Relaxed point defects in BeZn3Te4 (P-43m)

Each is one defect in a periodic cell, named by the atoms that it adds and removes. Nearby atoms may have rearranged, and its site needn't be the most stable one. Unless it was free, the lattice is the bulk crystal's, which may come from another functional.

One interstitial H atom (Be6HTe24Zn18, charge +1), loosely relaxed in HSE06:
49
Lattice="-5.9722 -5.9722 5.9722 -5.9722 5.9722 5.9722 -5.9722 0 -11.9444" pbc="T T T"
Te -7.419 1.408 -7.407
Zn -8.891 -2.881 -6.117
Be -5.983 0.027 -5.978
Zn -9.005 2.974 -5.996
Te -10.699 -4.373 -4.798
Te -7.386 -1.418 -4.572
Te -10.528 1.404 -4.576
Te -4.55 1.413 -4.574
Zn -11.954 2.976 -3.051
Zn -8.948 0.007 -3.018
Zn -3.004 -0.045 -3.033
Zn -12.006 -2.935 -2.902
Te -13.355 1.418 -1.459
Te -7.396 1.424 -1.453
Te -10.507 -1.404 -1.431
Te -4.557 -1.424 -1.445
Te -10.568 4.52 -1.42
Zn -8.975 -2.975 0.012
Be -11.925 0.033 -0.018
Be -5.976 0.004 -0.036
Zn -8.951 2.964 -0.007
Te -13.338 -1.456 1.368
Te -7.386 -1.414 1.391
Te -10.511 1.411 1.409
Te -4.55 1.426 1.37
Te -7.383 4.544 1.388
H -15.572 0.508 1.862
Zn -5.957 -2.99 2.926
Zn -2.989 0.014 2.918
Zn -11.916 2.991 2.94
Zn -5.966 2.969 2.941
Zn -11.912 -3.006 2.981
Zn -8.943 -0.014 2.97
Zn -14.564 -0.353 3.35
Te -7.43 -4.538 4.459
Te -10.52 -1.412 4.529
Te -4.566 -1.386 4.479
Te -7.386 1.423 4.517
Te -13.299 1.475 4.596
Be -6.064 5.939 5.832
Zn -8.961 -2.991 5.926
Be -5.975 0.008 5.936
Zn -8.951 2.98 5.924
Be -11.902 0.003 5.988
Te -7.396 4.557 7.346
Te -7.379 -1.441 7.351
Te -10.482 1.419 7.378
Zn -8.942 -0.019 8.927
Te -10.528 -1.424 10.477

One interstitial H atom (Be6HTe24Zn18, atomic moments summing to 0.6 μB), relaxed in HSE06:
49
Lattice="-5.9722 -5.9722 5.9722 -5.9722 5.9722 5.9722 -5.9722 0 -11.9444" pbc="T T T"
Te -7.425 -1.468 -10.432
Zn -8.968 0.022 -8.92
Te -10.516 -1.41 -7.362
Te -7.368 1.421 -7.384
Be -11.936 0.022 -5.958
Be -5.964 -0.004 -5.963
Zn -8.976 -3.005 -5.932
Zn -8.913 2.968 -5.936
Te -10.569 -4.598 -4.592
Te -4.557 1.438 -4.553
Te -13.338 -1.41 -4.536
Te -7.387 -1.424 -4.538
Te -10.507 1.433 -4.531
Zn -11.909 -3.005 -2.994
Zn -5.954 -2.976 -2.971
Zn -14.897 0.023 -2.992
Zn -8.934 0.007 -2.978
Zn -2.999 0.035 -2.987
Zn -11.916 2.97 -2.93
Te -16.41 -1.463 -1.447
Te -10.51 -1.414 -1.424
Te -4.529 -1.409 -1.41
Te -13.36 1.423 -1.388
Te -7.379 1.436 -1.411
Te -10.495 4.562 -1.406
Zn -8.952 -2.973 0.005
Be -11.928 0.001 0.014
Be -5.96 0.012 -0.003
Zn -8.936 2.997 0.024
Te -13.347 -1.408 1.444
Te -7.392 -1.392 1.419
Te -10.507 1.431 1.433
Te -4.528 1.422 1.414
Te -7.382 4.568 1.453
Zn -11.929 -2.975 3.002
Zn -5.942 -2.932 2.967
Zn -14.938 0.029 2.97
Zn -8.944 0.027 3.007
Zn -5.933 2.985 2.98
Te -7.431 -4.455 4.513
Te -10.528 -1.386 4.56
Te -13.367 1.44 4.554
Te -7.372 1.45 4.566
H -7.009 5.042 4.942
Be -6.106 5.834 5.848
Zn -8.973 -2.93 5.999
Be -11.961 0.017 5.984
Zn -8.96 2.981 6.001
Te -10.53 1.423 7.409

One interstitial H atom (Be6HTe24Zn18, charge -1), loosely relaxed in HSE06:
49
Lattice="-5.9722 -5.9722 5.9722 -5.9722 5.9722 5.9722 -5.9722 0 -11.9444" pbc="T T T"
Te -7.413 -1.439 -10.427
Zn -8.943 0.04 -8.914
Te -10.48 -1.401 -7.351
Te -7.348 1.47 -7.373
Be -5.943 0.045 -5.956
Be -11.926 0.006 -5.949
Zn -8.917 3.007 -5.93
Zn -8.961 -2.979 -5.85
Te -10.515 -4.534 -4.529
Te -13.319 -1.402 -4.497
Te -7.348 -1.377 -4.525
Te -10.501 1.446 -4.523
Te -4.519 1.438 -4.533
Zn -11.825 -2.971 -2.966
Zn -5.954 -2.949 -2.95
Zn -14.892 0.035 -2.962
Zn -8.927 0.027 -2.963
Zn -2.927 0.014 -2.931
Zn -11.915 3.002 -2.934
Te -16.414 -1.441 -1.435
Te -10.49 -1.364 -1.365
Te -4.538 -1.393 -1.392
Te -13.35 1.464 -1.362
Te -7.372 1.461 -1.397
Te -10.485 4.597 -1.403
Zn -8.935 -2.96 0.036
Be -11.926 0.042 0.047
Be -5.954 0.023 0.009
Zn -8.938 3.025 0.021
Te -7.365 -1.381 1.448
Te -4.525 1.426 1.424
Te -7.36 4.573 1.433
Te -13.344 -1.376 1.477
Te -10.491 1.461 1.462
Zn -11.908 -2.965 2.996
Zn -5.911 -2.943 2.99
Zn -8.928 0.028 3.03
Zn -14.925 0.12 3
Zn -5.923 3.01 3.004
Te -7.4 -4.438 4.532
H -7.469 4.519 4.47
Te -10.507 -1.392 4.58
Te -7.351 1.437 4.58
Te -13.328 1.456 4.598
Be -6.671 5.295 5.284
Zn -8.936 -2.943 6.02
Be -11.927 0.023 6.006
Zn -8.918 3.017 5.998
Te -10.498 1.431 7.412
